Relaxed structures from a DFT study of a C dangling bond (backed by three Si) near the interface of nitrided SiO2 on the polar faces of 4H-SiC

They can include metastable forms and reference structures, such as a clean host or a free molecule. Learned potentials proposed many of the starting structures, and made any amorphous part.

A periodic cell (C166H5N26O124Si244, charge +1), relaxed in HSE06:
565
Lattice="10.6704 11.089 0 -11.524 11.089 0 -0.4669 -0.38 26.8402" pbc="T T T"
C -3.533 11.79 0.561
C 7.57 11.808 0.553
C 3.289 7.298 0.68
C 0.203 7.952 0.695
C -9.486 13.149 0.726
C 1.607 13.148 0.729
C 2.861 18.379 0.702
C -0.221 19.031 0.689
C -0.961 2.93 0.838
C -4.767 6.517 0.764
C -1.39 14.027 0.818
C -5.182 17.606 0.754
N -2.727 8.788 0.912
N 8.375 8.788 0.905
N -5.693 9.567 0.893
N 5.408 9.572 0.883
N -0.554 10.97 0.921
N 10.546 10.967 0.92
N -6.517 12.466 0.947
N 4.582 12.466 0.948
C 0.79 16.146 0.884
N -1.867 5.825 1.042
N -8.647 10.248 0.963
N 2.45 10.245 0.963
N -4.423 14.694 0.989
N 6.671 14.698 0.996
N -7.32 15.371 0.982
N 3.768 15.372 0.998
N -2.274 16.912 1.028
C 1.199 5.061 1.163
Si -6.076 7.855 1.304
Si 5.037 7.864 1.285
Si -1.059 9.299 1.321
Si -3.998 10.012 1.276
Si 7.108 10.013 1.265
Si -1.795 12.226 1.329
Si 9.3 12.208 1.334
Si 1.563 19.634 1.345
Si -1.477 20.37 1.312
Si 3.012 5.531 1.397
Si -3.073 7.087 1.429
Si 1.991 8.555 1.351
Si -6.958 10.755 1.385
Si 4.14 10.762 1.382
Si -9.946 11.4 1.377
Si 1.15 11.415 1.377
Si -4.836 12.989 1.367
Si 6.255 12.992 1.371
Si -7.756 13.669 1.386
Si 3.333 13.678 1.384
Si 0.342 14.42 1.443
Si -2.741 15.224 1.449
Si -5.661 15.867 1.446
Si 2.518 16.605 1.444
Si -3.473 18.166 1.416
Si 0.756 3.262 1.464
Si -2.333 4.131 1.463
Si -0.228 6.294 1.512
Si 5.411 15.869 1.457
Si -0.585 17.336 1.482
C -6.109 7.774 3.214
C 4.985 7.774 3.197
C 1.987 8.496 3.24
C -0.978 9.242 3.226
C -3.972 10.032 3.201
C 7.125 10.031 3.193
C -1.842 12.224 3.228
C 9.251 12.218 3.231
C 1.562 19.585 3.24
C -1.401 20.326 3.221
C 0.742 3.338 3.332
C -2.271 4.087 3.32
C 2.84 5.555 3.288
C -3.13 7.061 3.298
C -6.959 10.734 3.266
C 4.139 10.733 3.263
C -9.948 11.467 3.262
C 1.149 11.468 3.263
C -4.815 12.946 3.255
C 6.281 12.946 3.257
C -7.813 13.682 3.271
C 3.284 13.68 3.275
C 0.318 14.422 3.307
C -2.695 15.177 3.312
C -5.673 15.917 3.307
C 5.426 15.918 3.318
C 2.454 16.654 3.309
C -0.549 17.376 3.331
C -3.549 18.146 3.288
C -0.133 6.293 3.358
Si 0.288 1.581 3.904
Si 2.455 3.818 3.931
Si -0.567 4.562 3.95
Si -3.55 5.331 3.941
Si 4.591 6.069 3.898
Si 1.577 6.801 3.927
Si -1.433 7.558 3.93
Si -4.41 8.304 3.878
Si 6.697 8.299 3.866
Si -7.393 9.005 3.878
Si 3.705 9.009 3.874
Si 0.716 9.744 3.887
Si -2.266 10.493 3.861
Si 8.833 10.479 3.859
Si -5.251 11.231 3.893
Si 5.846 11.23 3.891
Si -8.239 11.955 3.906
Si 2.857 11.96 3.905
Si -0.129 12.696 3.898
Si -3.118 13.443 3.903
Si 7.973 13.438 3.908
Si -6.096 14.176 3.91
Si 4.995 14.179 3.913
Si 2.024 14.919 3.926
Si -0.978 15.65 3.934
Si -3.967 16.42 3.932
Si 4.151 17.154 3.92
Si 1.161 17.875 3.921
Si -1.837 18.625 3.916
Si 0.292 20.822 3.885
C 0.296 1.608 5.786
C 2.444 3.835 5.804
C -0.554 4.57 5.816
C -3.545 5.326 5.814
C 4.566 6.062 5.782
C 1.582 6.792 5.806
C -1.416 7.54 5.806
C -4.408 8.285 5.78
C 6.688 8.282 5.771
C -7.391 9.005 5.78
C 3.705 9.005 5.776
C 0.723 9.737 5.779
C -2.266 10.481 5.762
C 8.831 10.478 5.76
C -5.252 11.228 5.789
C 5.845 11.227 5.787
C -8.238 11.964 5.793
C 2.86 11.963 5.794
C -0.13 12.697 5.785
C -3.116 13.441 5.79
C 7.981 13.44 5.793
C -6.095 14.182 5.792
C 5.002 14.183 5.797
C 2.017 14.924 5.805
C -0.979 15.658 5.809
C -3.973 16.415 5.806
C 4.15 17.154 5.802
C 1.157 17.881 5.806
C -1.841 18.626 5.798
C 0.296 20.825 5.778
Si 0.731 3.334 6.418
Si -2.273 4.083 6.417
Si 2.87 5.564 6.422
Si -0.135 6.307 6.421
Si -3.128 7.051 6.429
Si -6.108 7.785 6.426
Si 4.988 7.787 6.416
Si 2.004 8.518 6.429
Si -0.984 9.264 6.42
Si -3.973 10 6.414
Si 7.123 9.998 6.411
Si -6.959 10.728 6.419
Si 4.137 10.731 6.417
Si -9.944 11.456 6.405
Si 1.151 11.461 6.404
Si -1.837 12.2 6.4
Si 9.255 12.196 6.401
Si -4.819 12.948 6.422
Si 6.274 12.948 6.423
Si -7.797 13.687 6.418
Si 3.297 13.69 6.417
Si 0.306 14.425 6.414
Si -2.694 15.174 6.411
Si -5.676 15.911 6.421
Si 5.419 15.913 6.43
Si 2.445 16.653 6.422
Si -0.558 17.393 6.415
Si -3.55 18.14 6.422
Si 1.577 19.601 6.429
Si -1.41 20.346 6.417
C -1.41 1.104 8.274
C 0.734 3.337 8.292
C -2.274 4.09 8.283
C -5.253 4.822 8.313
C 2.875 5.563 8.293
C -0.137 6.311 8.29
C -3.12 7.047 8.316
C -6.109 7.779 8.312
C 4.988 7.776 8.304
C -9.095 8.512 8.322
C 2.002 8.512 8.321
C -0.981 9.262 8.308
C -3.974 9.996 8.303
C 7.123 9.994 8.3
C -6.961 10.728 8.311
C 4.136 10.727 8.31
C -9.943 11.454 8.279
C 1.154 11.454 8.28
C -1.838 12.194 8.274
C -4.821 12.953 8.307
C 6.276 12.952 8.308
C -7.794 13.694 8.29
C 3.304 13.693 8.292
C 0.306 14.427 8.292
C -2.701 15.18 8.279
C -5.682 15.913 8.305
C 2.449 16.652 8.296
C -0.563 17.399 8.288
C -3.547 18.135 8.31
C -1.408 20.35 8.306
Si -1.009 2.837 8.867
Si -3.971 3.593 8.939
Si 1.161 5.098 8.891
Si -1.833 5.806 8.936
Si -4.83 6.548 8.947
Si -2.688 8.775 8.942
Si 8.41 8.773 8.94
Si -5.68 9.496 8.948
Si 5.417 9.495 8.945
Si -11.643 10.983 8.936
Si -0.546 10.987 8.937
Si -3.54 11.72 8.935
Si 7.556 11.718 8.935
Si -6.529 12.455 8.94
Si 4.567 12.456 8.94
Si -9.491 13.166 8.888
Si 1.606 13.168 8.888
Si -1.434 13.928 8.866
Si -4.396 14.683 8.935
Si -7.382 15.417 8.949
Si 0.734 16.186 8.89
Si -2.259 16.895 8.933
Si -5.254 17.636 8.943
Si -7.812 7.28 8.959
Si 3.285 7.281 8.957
Si 0.289 8.024 8.954
Si -8.67 10.235 8.956
Si 2.427 10.237 8.956
Si 3.714 15.417 8.951
Si -0.138 19.111 8.953
C -1.014 2.836 10.711
C 1.164 5.109 10.747
C -9.48 13.156 10.744
C 1.617 13.157 10.745
C -1.442 13.926 10.711
C 0.737 16.199 10.748
C -3.961 3.599 10.828
C -1.827 5.802 10.832
C -4.824 6.546 10.838
C -2.685 8.781 10.831
C -5.686 9.485 10.844
C 5.411 9.483 10.841
C -11.634 10.993 10.836
C -0.538 10.994 10.838
C -3.538 11.724 10.828
C 7.559 11.723 10.827
C -6.534 12.456 10.831
C 4.563 12.456 10.831
C -4.389 14.689 10.826
C -2.254 16.891 10.831
C -5.251 17.635 10.835
C -3.111 19.87 10.829
C -7.82 7.271 10.861
C 3.278 7.271 10.859
C 0.277 8.019 10.857
C -8.677 10.23 10.863
C 2.421 10.23 10.862
C -7.379 15.419 10.853
C 3.718 15.419 10.855
C -0.15 19.107 10.857
Si 0.73 3.335 11.14
Si 0.303 14.425 11.14
Si -1.39 1.144 11.434
Si -2.234 4.065 11.436
Si -3.109 7.05 11.434
Si -1.817 12.235 11.435
Si -4.826 12.964 11.438
Si 6.27 12.963 11.438
Si -2.661 15.154 11.436
Si -3.535 18.138 11.433
Si -5.234 4.823 11.478
Si 2.843 5.542 11.489
Si -0.123 6.278 11.488
Si -6.114 7.753 11.492
Si 4.984 7.752 11.491
Si -9.115 8.496 11.485
Si 1.982 8.497 11.484
Si -0.982 9.283 11.474
Si -3.981 10.002 11.452
Si 7.117 10 11.45
Si -6.96 10.727 11.46
Si 4.138 10.727 11.459
Si -9.936 11.485 11.502
Si 1.161 11.486 11.502
Si -7.821 13.691 11.46
Si 3.275 13.691 11.46
Si -5.661 15.913 11.477
Si 2.415 16.631 11.49
Si -0.55 17.366 11.488
Si -1.408 20.371 11.474
C 0.732 3.33 12.862
C 0.305 14.419 12.862
C -1.372 1.173 13.328
C -3.1 7.062 13.295
C -3.99 10.012 13.334
C 7.107 10.011 13.333
C -6.963 10.713 13.346
C 4.135 10.713 13.346
C -1.799 12.262 13.33
C -4.843 12.976 13.304
C 6.255 12.976 13.304
C -3.526 18.15 13.295
C -2.195 4.051 13.351
C -5.192 4.834 13.389
C 2.822 5.503 13.423
C -0.13 6.253 13.437
C -6.131 7.723 13.41
C 4.966 7.721 13.41
C -9.132 8.486 13.367
C 1.965 8.486 13.365
C -0.987 9.315 13.38
C -7.838 13.704 13.365
C 3.259 13.704 13.366
C -2.623 15.139 13.352
C -5.619 15.922 13.389
C 2.395 16.592 13.424
C -0.557 17.342 13.438
C -1.413 20.404 13.38
C -9.934 11.508 13.486
C 1.163 11.508 13.486
Si 0.356 1.842 13.885
Si -2.693 2.359 13.919
Si 2.208 3.737 13.878
Si -0.375 4.384 13.891
Si -3.433 5.335 13.918
Si -7.417 8.984 13.924
Si 3.681 8.984 13.922
Si -2.297 10.556 13.939
Si 8.8 10.556 13.938
Si -5.272 11.253 13.938
Si 5.826 11.253 13.939
Si -0.071 12.931 13.886
Si -3.12 13.447 13.922
Si 1.781 14.826 13.878
Si -0.802 15.472 13.891
Si -3.859 16.423 13.919
Si -1.421 7.586 13.952
Si -4.4 8.267 13.963
Si 6.697 8.266 13.963
Si -8.191 11.98 13.999
Si 2.906 11.981 14
Si -6.105 14.219 13.986
Si 4.993 14.22 13.985
Si -1.848 18.674 13.953
Si -6.547 5.963 14.052
Si 4.55 5.961 14.053
Si 1.565 6.735 14.077
Si -10.38 9.744 14.064
Si 0.716 9.746 14.062
Si 1.138 17.823 14.079
C 0.732 3.3 15.174
C 0.305 14.389 15.175
H -4.386 8.264 15.443
H 6.711 8.263 15.443
O -3.135 5.46 15.529
O -7.614 8.943 15.544
O 3.483 8.944 15.543
O -3.56 16.55 15.529
O -2.709 2.192 15.556
O -2.55 10.738 15.572
O 8.547 10.741 15.57
O -7.884 12.063 15.621
O 3.215 12.064 15.621
O -3.138 13.276 15.56
O 4.547 5.67 15.691
N -1.591 7.783 15.664
N -5.226 11.502 15.678
N 5.872 11.506 15.679
N -6.151 14.194 15.746
N 4.948 14.199 15.745
O 4.124 16.766 15.69
N -2.016 18.872 15.665
N 0.735 9.431 15.805
N 0.311 20.518 15.808
N 1.633 6.801 15.853
N 1.207 17.888 15.856
Si -3.606 11.84 16.184
Si 7.494 11.846 16.181
H 0.716 3.271 16.262
Si -8.966 8.441 16.285
Si 2.128 8.444 16.28
Si -6.468 12.556 16.283
Si 4.63 12.561 16.284
H 0.289 14.361 16.262
Si -2.104 6.326 16.424
Si -2.53 17.415 16.426
O -0.733 5.45 16.686
Si -0.616 8.781 16.692
Si -6.506 15.583 16.732
Si 4.591 15.589 16.729
O -1.159 16.539 16.691
Si -1.04 19.868 16.692
Si 0.613 6.262 17.167
Si 0.187 17.35 17.172
O -4.967 5.183 17.704
O -2.867 6.771 17.746
O 0.032 7.686 17.713
O -5.392 16.269 17.7
O -3.294 17.861 17.748
O -0.391 18.776 17.715
O -8.505 8.437 17.812
O 2.582 8.445 17.807
O -1.305 9.701 17.829
O -3.617 11.936 17.764
O 7.49 11.953 17.76
O -7.582 15.016 17.848
O 3.507 15.026 17.837
O -1.733 20.79 17.825
O -6.613 12.6 17.899
O 4.481 12.611 17.899
Si -4.209 6.347 18.523
Si -4.633 17.428 18.525
O 1.163 5.661 18.593
O 0.735 16.748 18.598
O -5.119 7.67 18.719
O 5.977 7.66 18.725
Si 3.577 13.679 18.748
O 0.292 0.66 18.836
O -0.139 11.754 18.829
Si -7.512 13.666 18.755
O 2.094 13.082 18.949
O -8.996 13.073 18.96
Si -1.07 10.48 19.22
Si -1.499 21.566 19.218
Si 2.469 8.863 19.346
O -5.055 10.325 19.346
O 6.037 10.327 19.306
Si -3.893 11.457 19.269
Si 7.201 11.458 19.257
Si -8.62 8.852 19.352
O -9.016 10.418 19.383
O 2.076 10.429 19.381
Si -9.788 11.828 19.57
Si 1.303 11.84 19.564
Si 5.538 8.836 19.747
Si -5.551 8.826 19.768
O -2.512 10.835 19.779
O 8.58 10.833 19.772
O -3.641 5.801 19.927
O -4.064 16.867 19.922
Si 0.69 6.38 20.009
O -7.144 8.765 19.991
O 3.947 8.773 19.975
Si 0.265 17.462 20.017
O -0.943 6.203 20.114
O 1.432 7.841 20.075
O -4.096 12.806 20.13
O 6.984 12.796 20.13
O -1.369 17.285 20.118
O 1.009 18.923 20.079
O -6.889 13.849 20.228
O 4.193 13.875 20.22
O -0.362 9.839 20.571
O -0.798 20.919 20.569
Si -2.275 5.49 20.731
Si -2.702 16.583 20.746
O -2.159 3.862 20.813
O -2.578 14.956 20.869
O -4.879 8.439 21.18
O 6.201 8.485 21.17
O -10.084 11.962 21.17
O 1.004 11.982 21.164
Si -3.173 2.695 21.311
Si -3.587 13.772 21.334
O 1.202 5.668 21.379
O 0.774 16.753 21.389
Si -6.368 13.663 21.741
Si 4.71 13.7 21.735
Si -10.872 10.692 21.83
Si 0.235 10.704 21.83
O -4.958 14.445 21.897
O 6.131 14.467 21.874
O -2.504 6.056 22.219
O -3.412 10.35 22.18
O 7.649 10.415 22.177
O -6.046 12.125 22.166
O 5.021 12.164 22.172
O -2.944 17.2 22.212
O -2.442 1.845 22.485
Si -4.429 9.16 22.536
Si 6.635 9.219 22.522
O -2.872 12.888 22.492
O -0.544 0.081 22.782
O -9.826 9.922 22.802
O 1.303 9.948 22.791
O -0.957 11.155 22.799
O -7.494 14.163 22.771
O 3.584 14.21 22.76
Si 1.326 5.763 22.977
Si -2.521 11.396 23.011
Si 8.57 11.439 23.001
Si 0.876 16.86 22.991
O -5.689 9.796 23.316
O 5.382 9.844 23.319
O 2.366 6.906 23.443
O 7.364 8.149 23.44
O 1.877 4.348 23.491
Si -3.331 6.529 23.498
O -3.692 8.09 23.46
O 1.423 15.45 23.524
Si -3.776 17.686 23.482
O 1.922 17.997 23.457
Si -6.197 11.302 23.551
Si 4.891 11.354 23.565
O -4.688 5.669 23.691
O -5.115 16.795 23.674
O -0.507 17.194 23.75
O -0.05 6.082 23.761
O -7.761 11.273 23.872
O 3.338 11.31 23.924
Si 3.216 3.649 24.023
Si 2.77 14.748 24.033
Si -9.038 10.348 24.154
Si 2.061 10.372 24.163
O -2.89 11.099 24.579
O 8.221 11.163 24.576
O -6.504 7.305 24.683
O 4.594 7.316 24.705
O 4.208 4.683 24.773
Si -5.798 5.853 24.836
Si 5.306 5.863 24.828
O -2.419 6.363 24.808
Si -8.099 7.512 24.794
Si 2.999 7.524 24.782
O -5.369 11.963 24.799
O 5.748 12.032 24.788
O 3.773 15.766 24.79
O -2.873 17.61 24.801
O -8.53 9.042 24.932
O 2.563 9.05 24.922
Si -0.896 6.032 25.129
O -9.972 11.224 25.135
O 1.103 11.227 25.136
O -8.861 13.638 25.079
O 2.225 13.632 25.072
Si -1.387 17.132 25.103
O -0.033 2.142 25.228
O -0.468 13.251 25.233
O -2.771 2.434 25.377
O -3.237 13.452 25.366
Si -3.907 11.953 25.52
Si 7.207 12.016 25.517
O -1.533 15.557 25.492
Si 1.453 1.65 25.68
O -0.873 4.492 25.688
Si 1.011 12.746 25.689
Si -1.777 13.999 25.84
Si -1.298 2.922 25.874
O 2.53 6.713 26.124
O -0.296 7.181 26.139
O 2.123 17.797 26.14
O -0.721 18.226 26.139
O -4.986 5.875 26.228
O -5.407 16.953 26.22
H 0.364 15.771 26.635
